Relaxed surfaces of ScZr2V3N3 (P4/mmm)

Miller indices refer to the conventional cell with roughly a = 3.2 Å, c = 11.2 Å. A slab's termination, or an adsorbate's site, needn't be the most stable one. Unless it was free, the lattice is the bulk crystal's, which may come from another functional.

A (001) slab (6 N, 2 Sc, 6 V and 4 Zr atoms), relaxed in r2SCAN with the first 4 atoms held:
18
Lattice="4.5065 0 0 0 4.5065 0 0 0 24.0923" pbc="T T F"
V 2.253 0 10.939
V 0 2.253 10.939
V 0 0 12.291
V 2.253 2.253 12.281
N 0 0 7.515
N 2.253 2.253 7.516
Zr 2.253 0 7.713
Zr 0 2.253 7.713
V 0 0 9.619
V 2.253 2.253 9.618
Zr 2.253 0 14.28
Zr 0 2.253 14.28
N 0 0 14.392
N 2.253 2.253 14.39
Sc 0 0 16.53
N 2.253 0 16.535
N 0 2.253 16.535
Sc 2.253 2.253 16.529
